Relaxed point defects in LiNbSSe (R3m)

Each is one defect in a periodic cell, named by the atoms that it adds and removes. Nearby atoms may have rearranged, and its site needn't be the most stable one. Unless it was free, the lattice is the bulk crystal's, which may come from another functional.

Se in place of one Nb atom (Li12Nb11S12Se13, charge -1), loosely relaxed in r2SCAN+rVV10:
48
Lattice="-6.8474 1.9767 -6.6404 -1.7118 -6.9183 -6.6404 -8.5592 0.9883 6.6404" pbc="T T T"
Li -8.485 -4.893 -13.096
Se -11.921 -2.975 -8.499
Se -8.53 -2.966 -8.496
Li -10.171 -3.927 -6.688
Li -6.838 -3.929 -6.686
Li -8.491 -1.195 -6.749
Li -13.634 -3.976 -6.602
Li -11.977 -0.982 -6.631
S -8.789 0.849 -5.479
S -11.927 -4.93 -5.085
S -8.507 -4.914 -5.118
S -5.073 -4.943 -5.072
S -1.675 -4.826 -5.136
S -13.682 -1.97 -5.117
S -10.273 -1.995 -5.103
S -3.397 -1.967 -5.079
S -6.81 -1.929 -5.072
S -5.004 0.958 -5.142
Nb -11.986 -0.989 -3.552
Nb -8.641 -0.908 -3.551
Se -7.565 1.538 -3.647
Nb -10.235 -3.971 -3.544
Nb -13.645 -3.943 -3.547
Nb -6.83 -3.944 -3.547
Nb -3.355 -3.897 -3.536
Nb -5.048 -0.957 -3.541
Nb -15.377 -0.949 -3.546
Nb -10.232 1.871 -3.549
Se -10.267 -1.986 -1.859
Se -6.817 -1.926 -1.865
Se -11.978 0.996 -1.86
Se -5.113 1.006 -1.856
Se -11.925 -4.93 -1.819
Se -8.5 -4.911 -1.813
Se -13.665 -1.964 -1.825
Se -3.391 -1.959 -1.823
Se -15.361 1.024 -1.815
Se -8.806 0.825 -1.475
Li -3.576 0.155 -0.103
Li -11.938 -2.973 0.034
Li -8.565 -2.904 0.039
Li -13.674 0.04 0.021
Li -6.786 0.05 -0.029
Li -10.359 -0.054 0.166
S -5.145 -0.978 1.539
S -8.516 -0.951 1.552
Nb -10.239 0.015 3.12
Nb -6.846 0.042 3.098

Se in place of one Nb atom (Li12Nb11S12Se13, charge -3), relaxed in r2SCAN+rVV10:
48
Lattice="-6.8474 1.9767 -6.6404 -1.7118 -6.9183 -6.6404 -8.5592 0.9883 6.6404" pbc="T T T"
Li -8.428 -4.972 -12.973
Se -11.99 -2.913 -8.492
Se -8.558 -2.939 -8.435
Li -13.455 -3.876 -6.676
Li -10.141 -3.923 -6.725
Li -6.919 -3.855 -6.672
Li -8.562 -1.048 -6.675
Li -3.358 -3.996 -6.593
S -1.705 -4.887 -5.155
S -8.701 0.973 -5.166
S -11.887 -4.911 -5.113
S -8.544 -4.899 -5.107
S -5.156 -4.91 -5.118
S -13.698 -1.95 -5.126
S -10.282 -1.962 -5.116
S -3.399 -2.014 -5.1
S -6.849 -1.914 -5.107
Nb -3.437 -3.953 -3.551
Nb -13.591 -3.939 -3.594
Nb -6.857 -3.91 -3.551
Nb -15.404 -0.96 -3.554
Nb -11.997 -0.973 -3.569
Nb -5.028 -0.903 -3.612
Nb -10.266 -3.939 -3.533
Nb -8.681 -0.921 -3.481
Se -6.842 1.008 -3.516
Nb -10.388 2.015 -3.54
Se -13.685 -1.969 -1.857
Se -3.42 -1.97 -1.857
Se -12.048 0.987 -1.874
Se -11.949 -4.944 -1.803
Se -8.539 -4.912 -1.825
Se -10.323 -1.972 -1.822
Se -6.839 -1.926 -1.817
Se -15.399 1.021 -1.832
Se -5.036 1.021 -1.807
Se -8.932 0.926 -1.514
Li -6.932 0.086 -0.056
Li -8.629 -2.934 0.05
Li -5.153 -2.927 0.006
Li -13.659 -0.052 -0.038
Li -3.486 0.009 0.022
Li -10.396 0.003 0.14
S -13.293 1.898 1.204
S -8.56 -0.969 1.529
S -5.183 -0.968 1.485
Nb -10.262 0.024 3.094
Nb -6.874 0.023 3.079

Se in place of one Nb atom (Li12Nb11S12Se13, charge -5), loosely relaxed in r2SCAN+rVV10:
48
Lattice="-6.8474 1.9767 -6.6404 -1.7118 -6.9183 -6.6404 -8.5592 0.9883 6.6404" pbc="T T T"
Se -8.551 -2.972 -8.468
Se -11.991 -2.919 -8.488
Li -10.133 -3.946 -6.758
Li -13.404 -3.876 -6.659
Li -6.905 -3.904 -6.705
Li -8.59 -1.08 -6.699
Li -6.821 1.811 -5.978
S -8.973 0.926 -5.325
S -1.7 -4.854 -5.167
S -6.847 -1.955 -5.163
S -11.86 -4.909 -5.093
S -8.532 -4.901 -5.123
S -5.139 -4.886 -5.107
S -13.698 -1.958 -5.128
S -10.309 -1.982 -5.146
S -3.398 -1.99 -5.101
Se -6.858 0.879 -3.659
Nb -13.558 -3.936 -3.561
Nb -6.85 -3.907 -3.561
Nb -12.006 -0.973 -3.576
Nb -15.397 -0.942 -3.551
Nb -8.693 -0.887 -3.565
Nb -5.021 -0.86 -3.565
Nb -10.426 2.009 -3.587
Nb -10.226 -3.942 -3.545
Nb -3.431 -3.926 -3.548
Se -13.67 -1.954 -1.852
Se -3.415 -1.973 -1.851
Se -12.05 0.988 -1.872
Se -11.889 -4.919 -1.811
Se -8.523 -4.904 -1.809
Se -10.301 -1.959 -1.838
Se -6.852 -1.922 -1.817
Se -15.401 1.021 -1.798
Se -8.924 0.945 -1.551
Se -4.841 0.989 -1.631
Li -6.887 0.154 -0.179
Li -11.907 -2.988 0.044
Li -8.613 -2.915 0.037
Li -5.151 -2.889 0.002
Li -13.657 -0.031 0.003
Li -10.388 0.027 0.126
Li -3.577 0.041 0.089
S -13.218 1.915 1.245
S -8.563 -0.953 1.519
S -5.27 -0.96 1.501
Nb -10.251 0.024 3.112
Nb -6.903 0.035 3.094

Se in place of one Nb atom (Li12Nb11S12Se13, charge +2, atomic moments summing to 0.8 μB), loosely relaxed in r2SCAN+rVV10:
48
Lattice="-6.8474 1.9767 -6.6404 -1.7118 -6.9183 -6.6404 -8.5592 0.9883 6.6404" pbc="T T T"
Li -8.524 -4.857 -13.137
Se -11.955 -2.957 -8.509
Se -8.553 -2.889 -8.491
Li -13.616 -3.884 -6.692
Li -10.193 -3.888 -6.663
Li -6.887 -3.894 -6.662
Li -8.555 -1.043 -6.695
Li -5.161 -1.007 -6.668
Li -11.994 -1 -6.642
S -8.69 0.938 -5.15
S -11.921 -4.95 -5.138
S -8.543 -4.916 -5.108
S -5.13 -4.93 -5.092
S -1.713 -4.821 -5.103
S -13.719 -1.965 -5.084
S -10.3 -1.98 -5.099
S -6.841 -1.978 -5.112
S -3.429 -1.948 -5.112
Nb -13.582 -3.973 -3.567
Nb -8.609 -1.044 -3.551
Nb -10.384 1.962 -3.563
Nb -10.272 -3.958 -3.544
Nb -6.853 -3.931 -3.542
Nb -3.388 -3.874 -3.547
Nb -12.006 -0.976 -3.549
Nb -5.105 -1.003 -3.545
Nb -15.457 -0.892 -3.542
Se -6.84 1.165 -3.483
Se -13.711 -1.974 -1.869
Se -11.939 -4.952 -1.812
Se -8.54 -4.915 -1.823
Se -10.294 -1.974 -1.843
Se -6.845 -1.966 -1.815
Se -3.418 -1.946 -1.822
Se -11.995 0.98 -1.815
Se -8.675 0.963 -1.812
Se -4.999 0.989 -1.802
Se -15.385 1.055 -1.82
Li -11.974 -2.962 0.007
Li -8.607 -2.937 0.012
Li -6.863 0.036 0.014
Li -3.428 0.023 0.028
Li -10.313 -0.059 0.057
S -5.175 -0.994 1.516
S -8.545 -0.93 1.534
S -13.532 1.953 1.473
Nb -10.27 0.025 3.098
Nb -6.838 0.038 3.101

Se in place of one Nb atom (Li12Nb11S12Se13, charge -2, atomic moments summing to 0.8 μB), relaxed in r2SCAN+rVV10:
48
Lattice="-6.8474 1.9767 -6.6404 -1.7118 -6.9183 -6.6404 -8.5592 0.9883 6.6404" pbc="T T T"
Li -8.41 -4.968 -12.949
Se -11.983 -2.918 -8.497
Se -8.556 -2.936 -8.469
Li -13.451 -3.876 -6.679
Li -10.143 -3.925 -6.727
Li -6.912 -3.856 -6.673
Li -8.571 -1.053 -6.686
Li -3.363 -3.998 -6.595
S -8.708 0.956 -5.172
S -11.884 -4.918 -5.098
S -8.54 -4.896 -5.11
S -5.149 -4.914 -5.113
S -1.701 -4.88 -5.122
S -10.287 -1.964 -5.107
S -3.405 -2.006 -5.104
S -13.707 -1.947 -5.119
S -6.857 -1.921 -5.111
Nb -13.597 -3.952 -3.596
Nb -3.421 -3.941 -3.551
Nb -12.005 -0.971 -3.563
Nb -5.041 -0.912 -3.614
Nb -10.258 -3.94 -3.531
Nb -6.857 -3.91 -3.549
Nb -15.433 -0.935 -3.547
Nb -8.685 -0.927 -3.474
Se -6.862 0.996 -3.539
Nb -10.378 2.001 -3.539
Se -13.7 -1.969 -1.863
Se -3.427 -1.96 -1.856
Se -12.041 0.995 -1.872
Se -11.947 -4.946 -1.814
Se -8.534 -4.908 -1.823
Se -10.329 -1.977 -1.82
Se -6.838 -1.931 -1.821
Se -15.391 1.038 -1.825
Se -5.034 1.013 -1.822
Se -8.923 0.917 -1.511
Li -6.926 0.084 -0.058
Li -8.628 -2.928 0.041
Li -5.155 -2.928 0.004
Li -13.667 -0.051 -0.039
Li -3.483 0.014 0.018
Li -10.398 0.003 0.137
S -13.28 1.897 1.22
S -8.553 -0.958 1.529
S -5.179 -0.968 1.491
Nb -10.258 0.017 3.096
Nb -6.864 0.038 3.08

Se in place of one Nb atom (Li12Nb11S12Se13, charge -4, atomic moments summing to 0.7 μB), loosely relaxed in r2SCAN+rVV10:
48
Lattice="-6.8474 1.9767 -6.6404 -1.7118 -6.9183 -6.6404 -8.5592 0.9883 6.6404" pbc="T T T"
Se -8.55 -2.964 -8.46
Se -11.995 -2.918 -8.496
Li -10.136 -3.934 -6.751
Li -13.455 -3.876 -6.661
Li -6.91 -3.889 -6.698
Li -8.583 -1.073 -6.696
Li -6.813 1.876 -6.054
S -8.888 0.929 -5.304
S -1.701 -4.859 -5.162
S -11.883 -4.915 -5.113
S -8.539 -4.898 -5.118
S -5.147 -4.892 -5.111
S -13.699 -1.957 -5.122
S -10.31 -1.981 -5.143
S -3.393 -1.993 -5.11
S -6.842 -1.921 -5.129
Nb -13.573 -3.937 -3.566
Nb -6.851 -3.903 -3.56
Nb -3.434 -3.933 -3.554
Nb -12.004 -0.974 -3.571
Nb -15.396 -0.947 -3.552
Nb -5.003 -0.892 -3.566
Se -6.846 0.899 -3.573
Nb -10.411 2.017 -3.573
Nb -10.251 -3.94 -3.545
Nb -8.707 -0.911 -3.545
Se -13.675 -1.956 -1.851
Se -3.406 -1.983 -1.851
Se -12.039 0.994 -1.866
Se -11.909 -4.93 -1.814
Se -8.532 -4.901 -1.825
Se -10.307 -1.963 -1.832
Se -6.852 -1.926 -1.816
Se -15.395 1.022 -1.816
Se -4.887 0.991 -1.661
Se -8.893 0.95 -1.584
Li -6.883 0.139 -0.136
Li -11.918 -2.997 0.041
Li -8.616 -2.925 0.043
Li -5.154 -2.902 0
Li -13.66 -0.032 -0.012
Li -10.363 0.019 0.11
Li -3.544 0.028 0.067
S -13.289 1.915 1.261
S -8.554 -0.957 1.523
S -5.233 -0.968 1.499
Nb -10.252 0.023 3.103
Nb -6.883 0.033 3.089

Se in place of one Nb atom (Li12Nb11S12Se13, charge -6, atomic moments summing to 0.8 μB), loosely relaxed in r2SCAN+rVV10:
48
Lattice="-6.8474 1.9767 -6.6404 -1.7118 -6.9183 -6.6404 -8.5592 0.9883 6.6404" pbc="T T T"
Se -7.901 -5.286 -10.233
Se -12.015 -2.948 -8.486
Se -8.588 -2.847 -8.367
Li -10.198 -4.003 -6.752
Li -6.937 -3.932 -6.69
Li -13.465 -3.774 -6.683
Li -5.128 -1.243 -6.683
Li -3.436 -3.919 -6.568
Li -8.612 -0.968 -6.609
Li -6.632 1.853 -6.013
S -1.754 -4.781 -5.201
S -10.359 -2.002 -5.214
S -11.936 -4.889 -5.077
S -8.572 -4.91 -5.147
S -5.142 -4.914 -5.113
S -13.811 -1.98 -5.124
S -6.855 -1.907 -5.1
S -8.668 0.9 -5.087
S -3.478 -1.995 -5.029
Nb -13.839 -4.1 -3.566
Nb -10.253 -3.885 -3.555
Nb -6.878 -3.941 -3.568
Nb -12.016 -1.04 -3.6
Nb -15.518 -0.804 -3.56
Nb -10.377 1.979 -3.576
Nb -3.457 -3.964 -3.534
Nb -8.729 -1.071 -3.544
Nb -5.165 -0.733 -3.546
Se -11.957 -4.917 -1.865
Se -13.785 -1.993 -1.891
Se -3.462 -1.984 -1.885
Se -12.037 0.926 -1.933
Se -8.567 -4.924 -1.819
Se -10.385 -1.985 -1.783
Se -6.879 -1.939 -1.828
Se -15.407 1.083 -1.787
Se -8.738 0.931 -1.733
Se -4.751 0.803 -1.339
Li -6.899 0.142 -0.142
Li -8.628 -2.906 0.019
Li -5.215 -2.917 -0.009
Li -10.423 0.129 0.04
Li -3.234 -0.139 0.151
S -13.136 1.698 0.966
S -8.583 -0.905 1.443
S -5.204 -1.017 1.49
Nb -10.249 0.01 3.088
Nb -6.897 0.006 3.063

S in place of one Li atom (Li11Nb12S13Se12, charge +1), loosely relaxed in r2SCAN+rVV10:
48
Lattice="-6.8474 1.9767 -6.6404 -1.7118 -6.9183 -6.6404 -8.5592 0.9883 6.6404" pbc="T T T"
Nb -8.61 -4.993 -10.328
Se -8.536 -2.998 -8.564
Se -11.96 -2.928 -8.433
Li -3.421 -3.996 -6.651
Li -13.679 -3.93 -6.659
Li -8.512 -1.044 -6.666
Li -10.241 -3.962 -6.637
Li -6.852 -3.94 -6.635
Li -11.949 -0.973 -6.618
Li -5.18 -0.944 -6.641
S -7.349 1.492 -6.134
S -11.938 -4.935 -5.137
S -8.542 -4.925 -5.107
S -5.141 -4.92 -5.112
S -1.698 -4.803 -5.061
S -13.661 -1.961 -5.141
S -10.263 -2 -5.09
S -6.841 -1.971 -5.107
S -3.435 -1.974 -5.13
S -4.942 0.938 -5.033
S -8.829 0.848 -4.89
Nb -13.629 -3.936 -3.569
Nb -15.383 -0.96 -3.594
Nb -11.992 -0.987 -3.551
Nb -10.259 -3.968 -3.54
Nb -6.853 -3.945 -3.523
Nb -3.442 -3.917 -3.547
Nb -8.546 -1.09 -3.486
Nb -5.12 -1.017 -3.536
Nb -10.375 2.046 -3.501
Se -11.992 -4.924 -1.889
Se -15.391 0.947 -1.943
Se -5.142 1.022 -1.904
Se -8.559 -4.957 -1.817
Se -13.696 -1.966 -1.848
Se -10.297 -1.993 -1.813
Se -6.805 -1.978 -1.779
Se -3.379 -1.959 -1.812
Se -12.012 0.98 -1.816
Se -8.555 0.997 -1.846
Li -8.573 -3.001 -0.025
Li -10.282 -0.003 -0.005
Li -6.856 0.035 -0.002
Li -3.487 0.079 -0.043
S -8.547 -0.962 1.488
S -5.159 -0.971 1.535
Nb -10.268 0.01 3.065
Nb -6.857 0.018 3.081

S in place of one Li atom (Li11Nb12S13Se12, charge -1), loosely relaxed in r2SCAN+rVV10:
48
Lattice="-6.8474 1.9767 -6.6404 -1.7118 -6.9183 -6.6404 -8.5592 0.9883 6.6404" pbc="T T T"
Nb -8.469 -4.884 -10.016
Se -11.958 -2.902 -8.416
Se -8.498 -2.861 -8.433
Li -3.377 -4.066 -6.62
Li -13.817 -3.946 -6.642
Li -10.255 -3.91 -6.64
Li -6.785 -3.918 -6.623
Li -8.578 -1.222 -6.603
Li -11.914 -0.949 -6.625
Li -5.285 -0.835 -6.614
S -8.025 0.977 -6.546
S -11.98 -4.899 -5.195
S -8.508 -4.888 -5.16
S -13.662 -1.951 -5.168
S -3.46 -1.976 -5.158
S -1.716 -5.007 -5.077
S -5.106 -4.95 -5.086
S -10.231 -1.916 -5.076
S -6.859 -1.943 -5.057
S -5.177 1.037 -5.047
S -8.501 1.012 -4.638
Nb -13.689 -3.918 -3.605
Nb -10.256 -3.932 -3.601
Nb -3.409 -3.947 -3.552
Nb -15.395 -0.99 -3.633
Nb -11.986 -0.967 -3.554
Nb -6.821 -3.935 -3.53
Nb -5.138 -0.96 -3.539
Nb -8.544 -1.048 -3.397
Nb -10.314 2.037 -3.433
Se -15.324 0.997 -2.065
Se -11.973 -4.883 -1.989
Se -8.564 -4.951 -1.885
Se -13.692 -1.95 -1.873
Se -3.398 -1.951 -1.93
Se -10.317 -2.015 -1.798
Se -6.78 -1.996 -1.761
Se -12.033 0.996 -1.814
Se -5.015 0.993 -1.771
Se -8.547 1.005 -1.696
Li -8.611 -3.052 -0.014
Li -10.301 0.001 -0.018
Li -6.782 0.018 -0.016
Li -3.345 0.019 -0.006
S -8.533 -0.982 1.422
S -5.038 -0.967 1.521
Nb -10.267 0.026 2.992
Nb -6.803 0.029 2.999

S in place of one Nb atom (Li12Nb11S13Se12, charge +1), loosely relaxed in r2SCAN+rVV10:
48
Lattice="-6.8474 1.9767 -6.6404 -1.7118 -6.9183 -6.6404 -8.5592 0.9883 6.6404" pbc="T T T"
Li -8.545 -4.884 -13.079
Se -11.958 -2.953 -8.503
Se -8.553 -2.925 -8.498
Li -13.611 -3.881 -6.673
Li -10.189 -3.881 -6.666
Li -6.897 -3.869 -6.66
Li -8.563 -1.038 -6.697
S -11.92 -4.943 -5.122
S -8.545 -4.919 -5.11
S -5.131 -4.927 -5.109
S -1.708 -4.856 -5.088
S -10.306 -1.978 -5.105
S -6.838 -1.965 -5.107
S -3.414 -1.958 -5.108
S -13.718 -1.948 -5.088
S -8.689 0.962 -5.146
Nb -13.614 -3.952 -3.569
Nb -8.628 -1.001 -3.559
Nb -10.369 1.966 -3.572
Nb -10.262 -3.953 -3.542
Nb -6.85 -3.936 -3.545
Nb -3.402 -3.905 -3.55
Nb -12.003 -0.971 -3.548
Nb -5.071 -0.978 -3.55
Nb -15.458 -0.915 -3.538
S -6.828 0.985 -3.494
Se -13.705 -1.96 -1.858
Se -8.627 1.007 -1.858
Se -11.945 -4.942 -1.823
Se -8.539 -4.915 -1.818
Se -10.288 -1.964 -1.837
Se -6.841 -1.956 -1.828
Se -3.416 -1.955 -1.826
Se -11.987 0.986 -1.808
Se -5.048 1.026 -1.848
Se -15.384 1.051 -1.818
Li -11.951 -2.97 0.025
Li -5.161 -2.963 0.001
Li -8.624 -2.938 0.03
Li -13.702 -0.001 -0.011
Li -10.299 -0.04 0.047
Li -6.882 0.026 0.012
Li -3.448 0.001 0.008
S -5.18 -0.988 1.506
S -8.545 -0.935 1.54
S -13.536 1.965 1.481
Nb -10.267 0.022 3.102
Nb -6.833 0.037 3.105

S in place of one Nb atom (Li12Nb11S13Se12, charge +3), loosely relaxed in r2SCAN+rVV10:
48
Lattice="-6.8474 1.9767 -6.6404 -1.7118 -6.9183 -6.6404 -8.5592 0.9883 6.6404" pbc="T T T"
Li -8.529 -4.843 -13.083
Se -11.935 -2.969 -8.523
Se -8.559 -2.864 -8.485
Li -13.624 -3.901 -6.696
Li -10.182 -3.879 -6.658
Li -6.888 -3.893 -6.66
Li -8.56 -1.02 -6.697
Li -11.987 -1.017 -6.636
S -11.914 -4.955 -5.145
S -8.537 -4.922 -5.106
S -5.117 -4.939 -5.081
S -1.721 -4.783 -5.111
S -13.73 -1.976 -5.075
S -10.289 -1.983 -5.093
S -6.843 -1.99 -5.126
S -3.45 -1.932 -5.123
S -8.653 0.943 -5.12
S -4.998 0.99 -5.148
Nb -13.591 -4.011 -3.577
Nb -8.578 -1.059 -3.551
Nb -10.361 1.938 -3.569
Nb -10.263 -3.967 -3.542
Nb -6.852 -3.93 -3.538
Nb -3.368 -3.835 -3.544
Nb -11.998 -0.988 -3.548
Nb -5.142 -0.984 -3.549
Nb -15.461 -0.864 -3.541
S -6.859 1.062 -3.456
Se -13.726 -1.987 -1.883
Se -8.614 0.977 -1.853
Se -11.945 -4.955 -1.81
Se -8.537 -4.923 -1.818
Se -10.284 -1.975 -1.847
Se -6.843 -1.981 -1.804
Se -3.442 -1.923 -1.818
Se -11.983 0.971 -1.824
Se -5.059 1.028 -1.841
Se -15.392 1.062 -1.824
Li -11.983 -2.95 -0.008
Li -8.606 -2.938 0.007
Li -10.318 -0.063 0.046
Li -13.728 0.013 -0.032
Li -6.854 0.023 0.023
Li -3.421 0.014 0.02
S -5.17 -1.005 1.527
S -8.547 -0.921 1.537
Nb -10.281 0.03 3.097
Nb -6.839 0.037 3.103

S in place of one Nb atom (Li12Nb11S13Se12, charge -1), loosely relaxed in r2SCAN+rVV10:
48
Lattice="-6.8474 1.9767 -6.6404 -1.7118 -6.9183 -6.6404 -8.5592 0.9883 6.6404" pbc="T T T"
Li -8.434 -4.88 -13.037
Se -11.917 -2.979 -8.501
Se -8.538 -3.006 -8.519
Li -8.463 -1.248 -6.779
Li -6.837 -3.952 -6.69
Li -10.184 -3.94 -6.688
Li -13.627 -3.989 -6.6
Li -11.986 -0.985 -6.629
S -8.778 0.851 -5.495
S -11.928 -4.927 -5.07
S -8.505 -4.91 -5.111
S -5.064 -4.943 -5.066
S -1.677 -4.81 -5.139
S -13.686 -1.972 -5.11
S -10.27 -1.997 -5.099
S -3.389 -1.961 -5.072
S -6.807 -1.917 -5.063
S -4.993 0.95 -5.14
S -7.71 1.463 -3.797
Nb -10.229 -3.974 -3.539
Nb -13.654 -3.945 -3.538
Nb -6.822 -3.937 -3.542
Nb -3.345 -3.887 -3.525
Nb -15.387 -0.953 -3.539
Nb -11.991 -0.989 -3.55
Nb -5.036 -0.952 -3.527
Nb -8.646 -0.884 -3.549
Nb -10.214 1.858 -3.549
Se -10.263 -1.98 -1.863
Se -6.819 -1.92 -1.865
Se -11.973 1 -1.863
Se -5.146 1.017 -1.872
Se -11.925 -4.921 -1.811
Se -8.495 -4.907 -1.807
Se -13.666 -1.962 -1.818
Se -3.384 -1.958 -1.793
Se -15.356 1.024 -1.807
Se -8.8 0.83 -1.466
Li -3.589 0.198 -0.128
Li -11.931 -2.963 0.038
Li -8.567 -2.894 0.04
Li -13.661 0.038 0.032
Li -6.786 0.069 -0.049
Li -10.348 -0.041 0.165
S -5.146 -0.971 1.542
S -8.516 -0.949 1.569
Nb -10.237 0.016 3.133
Nb -6.845 0.049 3.103

S in place of one Nb atom (Li12Nb11S13Se12, charge -3, atomic moments summing to 1.5 μB), loosely relaxed in r2SCAN+rVV10:
48
Lattice="-6.8474 1.9767 -6.6404 -1.7118 -6.9183 -6.6404 -8.5592 0.9883 6.6404" pbc="T T T"
Li -8.646 -4.83 -12.392
S -9.645 -4.328 -10.207
Se -11.969 -2.993 -8.451
Se -8.439 -2.812 -8.39
Li -10.2 -4.054 -6.773
Li -6.832 -4.032 -6.695
Li -13.698 -4.023 -6.614
Li -8.596 -1.112 -6.615
Li -11.961 -1.041 -6.639
Li -5.145 -0.933 -6.61
S -8.788 0.737 -5.276
S -11.95 -4.962 -5.119
S -5.114 -4.969 -5.141
S -8.523 -4.948 -5.124
S -10.307 -2.072 -5.145
S -13.691 -2.006 -5.111
S -6.826 -2.002 -5.116
S -3.428 -1.954 -5.114
S -5.036 0.94 -5.136
Nb -10.257 -3.999 -3.555
Nb -6.824 -3.983 -3.564
Nb -3.307 -3.905 -3.58
Nb -8.61 -1.103 -3.575
Nb -11.993 -1.019 -3.567
Nb -5.119 -1.01 -3.555
Nb -15.358 -0.895 -3.565
Nb -13.649 -4.008 -3.541
Nb -10.28 1.825 -3.533
Se -13.68 -1.992 -1.852
Se -10.294 -2.03 -1.871
Se -6.824 -2.01 -1.864
Se -5.136 0.983 -1.854
Se -11.931 -4.963 -1.809
Se -8.515 -4.94 -1.827
Se -3.42 -1.988 -1.846
Se -12.002 0.942 -1.833
Se -15.37 1.039 -1.823
Se -8.762 0.721 -1.585
Li -3.51 0.001 -0.063
Li -6.781 0.094 -0.105
Li -12.003 -2.94 -0.018
Li -8.398 -2.804 -0.044
Li -10.309 -0.099 0.092
S -10.127 -3.54 1.268
S -5.166 -1.02 1.512
S -8.496 -0.917 1.544
Nb -10.256 0.008 3.106
Nb -6.83 0.016 3.102

S in place of one Nb atom (Li12Nb11S13Se12, charge -5), loosely relaxed in r2SCAN+rVV10:
48
Lattice="-6.8474 1.9767 -6.6404 -1.7118 -6.9183 -6.6404 -8.5592 0.9883 6.6404" pbc="T T T"
Se -8.549 -2.982 -8.492
Se -11.993 -2.923 -8.501
Li -10.125 -3.938 -6.76
Li -13.429 -3.882 -6.656
Li -6.898 -3.905 -6.713
Li -8.587 -1.067 -6.713
Li -6.826 1.826 -5.567
S -8.96 0.924 -5.333
S -1.706 -4.817 -5.186
S -10.304 -1.981 -5.154
S -6.845 -1.965 -5.172
S -11.87 -4.907 -5.105
S -8.534 -4.903 -5.136
S -5.136 -4.892 -5.109
S -13.697 -1.959 -5.128
S -3.408 -1.975 -5.115
Nb -13.563 -3.928 -3.561
Nb -10.23 -3.937 -3.555
Nb -6.846 -3.911 -3.572
Nb -3.438 -3.911 -3.557
Nb -12.006 -0.97 -3.584
Nb -15.394 -0.93 -3.563
Nb -8.674 -0.894 -3.57
Nb -5.039 -0.867 -3.562
S -6.857 0.688 -3.577
Nb -10.419 2.011 -3.589
Se -10.297 -1.955 -1.851
Se -3.414 -1.969 -1.853
Se -13.668 -1.942 -1.857
Se -12.052 0.994 -1.883
Se -11.882 -4.919 -1.831
Se -8.524 -4.905 -1.835
Se -6.855 -1.964 -1.789
Se -15.4 1.018 -1.818
Se -8.922 0.964 -1.586
Se -4.833 1.013 -1.647
Li -6.869 0.173 -0.237
Li -11.924 -2.982 0.026
Li -8.606 -2.927 0.027
Li -5.143 -2.892 -0.001
Li -13.677 0.01 0.002
Li -10.372 0.04 0.102
Li -3.568 0.043 0.068
S -13.248 1.933 1.264
S -5.26 -0.96 1.49
S -8.563 -0.948 1.501
Nb -10.252 0.023 3.102
Nb -6.9 0.034 3.078

S in place of one Nb atom (Li12Nb11S13Se12, charge -7), loosely relaxed in r2SCAN+rVV10:
48
Lattice="-6.8474 1.9767 -6.6404 -1.7118 -6.9183 -6.6404 -8.5592 0.9883 6.6404" pbc="T T T"
Se -11.967 -2.966 -8.458
Se -8.54 -2.943 -8.474
Li -6.876 -3.953 -6.7
Li -10.178 -3.904 -6.703
Li -8.57 -1.245 -6.711
Li -13.608 -4.001 -6.607
Li -11.861 -0.907 -6.553
Li -7.05 1.853 -5.839
S -9.074 0.715 -5.736
S -6.844 -1.947 -5.163
S -5.117 -4.954 -5.139
S -11.956 -4.926 -5.106
S -8.527 -4.905 -5.124
S -13.68 -1.97 -5.134
S -10.237 -2.002 -5.054
S -3.438 -1.978 -5.132
Nb -6.854 -3.942 -3.553
Nb -3.438 -3.907 -3.583
Nb -12.008 -0.976 -3.554
Nb -5.113 -1.019 -3.582
Nb -8.44 -0.69 -3.59
S -7.557 1.555 -3.616
Nb -9.999 1.887 -3.588
Nb -10.249 -4.021 -3.54
Nb -13.627 -3.94 -3.541
Nb -15.36 -0.935 -3.545
Se -3.462 -1.998 -1.893
Se -10.197 -1.943 -1.915
Se -11.94 1.051 -1.912
Se -11.943 -4.928 -1.793
Se -8.522 -4.912 -1.806
Se -13.663 -1.959 -1.813
Se -6.831 -1.965 -1.796
Se -15.391 1.019 -1.795
Se -5.103 1.002 -1.819
Se -8.847 0.845 -1.258
Li -6.773 0.105 -0.081
Li -3.659 0.15 -0.069
Li -11.915 -2.961 0.018
Li -8.576 -2.879 0.023
Li -13.653 0.066 0.016
Li -10.41 -0.146 0.13
S -10.229 -3.78 1.43
S -13.518 1.936 1.424
S -8.541 -0.964 1.531
S -5.164 -0.918 1.583
Nb -10.269 0.012 3.107
Nb -6.919 0.076 3.099

S in place of one Nb atom (Li12Nb11S13Se12, charge +2, atomic moments summing to 0.8 μB), loosely relaxed in r2SCAN+rVV10:
48
Lattice="-6.8474 1.9767 -6.6404 -1.7118 -6.9183 -6.6404 -8.5592 0.9883 6.6404" pbc="T T T"
Li -8.528 -4.857 -13.091
Se -11.953 -2.961 -8.512
Se -8.558 -2.896 -8.49
Li -13.623 -3.894 -6.687
Li -10.188 -3.878 -6.659
Li -6.895 -3.888 -6.664
Li -8.559 -1.031 -6.7
Li -11.99 -1.003 -6.637
S -4.994 0.979 -5.155
S -11.922 -4.949 -5.132
S -8.544 -4.92 -5.107
S -5.131 -4.932 -5.095
S -1.716 -4.822 -5.099
S -13.72 -1.962 -5.082
S -10.295 -1.979 -5.096
S -6.841 -1.981 -5.118
S -3.435 -1.944 -5.112
S -8.658 0.951 -5.132
Nb -13.608 -3.976 -3.573
Nb -8.596 -1.034 -3.556
Nb -5.117 -0.987 -3.55
Nb -10.357 1.954 -3.572
Nb -10.268 -3.958 -3.541
Nb -6.857 -3.933 -3.542
Nb -3.389 -3.875 -3.546
Nb -12.002 -0.978 -3.547
Nb -15.461 -0.896 -3.54
S -6.84 1.045 -3.471
Se -13.712 -1.974 -1.869
Se -8.61 0.992 -1.858
Se -11.95 -4.949 -1.816
Se -8.54 -4.919 -1.817
Se -10.284 -1.967 -1.843
Se -6.843 -1.97 -1.814
Se -3.431 -1.937 -1.823
Se -11.98 0.98 -1.817
Se -5.058 1.023 -1.842
Se -15.387 1.053 -1.821
Li -11.97 -2.958 0.007
Li -8.614 -2.94 0.017
Li -10.31 -0.054 0.05
Li -13.715 0.006 -0.025
Li -6.861 0.027 0.019
Li -3.429 0.014 0.012
S -5.171 -0.995 1.519
S -8.545 -0.93 1.538
Nb -10.274 0.024 3.1
Nb -6.836 0.038 3.105
